Relaxed structures from a DFT study of Os on Al's site in Al2O3 (R-3c)

They can include metastable forms, forms that only their symmetry keeps from distorting, and reference structures, such as a clean host or a free molecule. Many lattices were held, and may come from another functional. Learned potentials proposed many of the starting structures, and made any amorphous part.

A supercell with the defect (75 Al, 114 O and 1 Os atoms, charge -1), relaxed in r2SCAN:
190
Lattice="4.7596 10.9917 -4.3321 7.1393 -9.6178 -4.3321 -11.8989 -1.374 -4.3321" pbc="T T T"
Al 0.002 -0.002 -11.073
Al 0 -2.749 -10.59
Al -2.378 1.373 -10.584
Al 2.379 1.377 -10.589
O -0.724 -1.267 -9.756
O -0.723 1.264 -9.753
O -3.118 -5.378 -9.749
O -0.923 -4.12 -9.747
O -3.107 -2.857 -9.745
O 1.651 -2.851 -9.749
O 4.028 -1.274 -9.742
O -3.301 0.002 -9.742
O 1.458 -0.002 -9.747
O 6.21 -0.001 -9.717
O 4.001 1.252 -9.707
O -3.111 2.859 -9.745
O 1.649 2.859 -9.747
O -0.923 4.11 -9.749
O -3.11 5.383 -9.747
Al -4.763 -5.495 -8.904
Al -0.002 -5.503 -8.912
Al -2.374 -1.368 -8.903
Al 2.381 -1.374 -8.902
Al 7.145 -1.372 -8.902
Al 0.001 2.744 -8.904
Al 4.759 2.742 -8.902
Al -4.768 2.75 -8.903
Al -2.373 6.872 -8.912
Al -4.762 -8.245 -8.426
Al -2.381 -4.121 -8.424
Al 2.379 -4.12 -8.427
Al -4.759 0 -8.393
Al 0.011 -0.001 -8.432
Al 4.763 0.003 -8.409
Al 9.515 0.002 -8.409
Al -2.379 4.12 -8.424
Al 2.382 4.121 -8.426
Al -4.761 8.242 -8.427
O -3.843 -9.618 -7.582
O -6.408 -8.357 -7.576
O -1.663 -8.352 -7.586
O -4.032 -6.761 -7.582
O 0.728 -6.75 -7.577
O -6.222 -5.506 -7.589
O -1.462 -5.491 -7.576
O 3.302 -5.475 -7.571
O -4.033 -4.239 -7.586
O 0.728 -4.23 -7.583
O 5.491 -4.229 -7.582
O -6.426 -2.658 -7.62
O -1.645 -2.642 -7.582
O 3.109 -2.636 -7.584
O 7.866 -2.638 -7.576
O -3.832 -1.381 -7.58
O 0.927 -1.376 -7.583
O 5.68 -1.376 -7.573
O 10.444 -1.372 -7.574
O -6.419 -0.112 -7.58
O -1.624 -0.115 -7.619
O 3.109 -0.115 -7.573
O 7.868 -0.112 -7.566
O -4.027 1.494 -7.58
O 0.74 1.487 -7.589
O 5.488 1.487 -7.566
O 10.251 1.485 -7.573
O -1.452 2.749 -7.585
O 8.063 2.748 -7.566
O -6.228 2.773 -7.62
O 3.302 2.751 -7.576
O -4.029 4.018 -7.583
O 0.732 4.011 -7.582
O 5.488 4.013 -7.573
O -6.411 5.613 -7.584
O -1.653 5.601 -7.576
O 3.111 5.603 -7.582
O -3.84 6.867 -7.583
O 0.925 6.858 -7.585
O -6.41 8.132 -7.584
O -1.658 8.127 -7.577
O -4.049 9.719 -7.571
Al -7.141 -6.872 -6.738
Al -2.378 -6.874 -6.744
Al 2.373 -6.833 -6.709
Al -4.781 -2.762 -6.748
Al 0.004 -2.749 -6.739
Al 4.758 -2.748 -6.741
Al 9.518 -2.746 -6.738
Al -7.141 1.4 -6.749
Al -2.357 1.363 -6.748
Al 2.383 1.374 -6.738
Al 7.139 1.374 -6.721
Al -4.761 5.5 -6.739
Al 0.002 5.499 -6.744
Al 4.76 5.498 -6.741
Al -2.408 9.593 -6.709
Al 2.38 -9.618 -6.253
Al -4.757 -5.511 -6.256
Al -0.008 -5.496 -6.261
Al 4.762 -5.497 -6.256
Al -7.156 -1.372 -6.261
Al -2.373 -1.39 -6.261
Al 2.379 -1.374 -6.258
Al 7.138 -1.375 -6.252
Al 4.76 2.75 -6.252
Al -9.533 2.753 -6.256
Al -4.749 2.762 -6.261
Al 0.012 2.757 -6.256
Al -2.375 6.863 -6.261
Al 2.378 6.868 -6.257
Al 7.14 6.87 -6.258
O -5.564 -1.648 -5.483
O -2.93 0.128 -5.483
O -5.785 1.521 -5.483
O 4.036 -9.735 -5.384
O 1.653 -8.125 -5.384
O 6.405 -8.131 -5.414
O -0.92 -6.875 -5.414
O 3.843 -6.839 -5.375
O -3.104 -5.614 -5.417
O 1.643 -5.599 -5.41
O 6.411 -5.606 -5.415
O -5.489 -4.067 -5.415
O -0.729 -4.015 -5.414
O 4.029 -4.009 -5.415
O -8.082 -2.759 -5.42
O -3.297 -2.757 -5.414
O 1.465 -2.753 -5.418
O 6.216 -2.754 -5.421
O -10.251 -1.483 -5.414
O -0.709 -1.498 -5.421
O 4.024 -1.487 -5.424
O -7.879 0.111 -5.414
O 1.653 0.112 -5.415
O 6.412 0.11 -5.41
O -10.45 1.373 -5.417
O -0.872 1.402 -5.414
O 3.839 1.372 -5.413
O -3.103 2.646 -5.414
O 1.661 2.642 -5.418
O 6.409 2.636 -5.41
O -7.918 2.665 -5.414
O -0.725 4.241 -5.417
O 4.026 4.237 -5.421
O -5.488 4.256 -5.42
O -3.298 5.497 -5.414
O 1.459 5.494 -5.415
O 6.219 5.502 -5.424
O -0.726 6.762 -5.415
O 4.032 6.759 -5.415
O 1.675 8.335 -5.375
O 6.403 8.352 -5.418
O 3.848 9.621 -5.41
Al 4.755 -8.24 -4.569
Al -2.385 -4.123 -4.569
Al 2.379 -4.122 -4.57
Al -9.517 0.005 -4.569
Al -0.005 0.005 -4.58
Al 4.762 -0.008 -4.571
Al -2.377 4.118 -4.569
Al 2.382 4.125 -4.572
Al 4.759 8.245 -4.57
Os -4.76 0 -4.474
Al 2.38 -6.874 -4.077
Al 4.754 -2.757 -4.1
Al -4.762 -2.728 -4.105
Al 0.003 -2.748 -4.095
Al -7.121 1.366 -4.105
Al -2.396 1.362 -4.105
Al 2.381 1.375 -4.092
Al 0 5.498 -4.094
Al 4.754 5.506 -4.1
O 0.922 -4.122 -3.252
O 3.105 -2.863 -3.251
O 0.733 -1.263 -3.251
O 3.295 -0.002 -3.25
O -1.642 2.868 -3.253
O 3.105 2.864 -3.253
O 3.102 5.394 -3.257
O 3.105 -5.383 -3.242
O -1.633 -2.87 -3.239
O -1.45 -0.004 -3.245
O 0.735 1.264 -3.244
O 0.92 4.124 -3.249
O -3.985 -1.395 -3.115
O -6.355 0.027 -3.114
O -3.939 1.368 -3.115
Al -2.344 -1.386 -2.377
Al 2.377 -1.377 -2.407
Al -0.004 2.748 -2.412
Al 0.004 0.007 -1.929
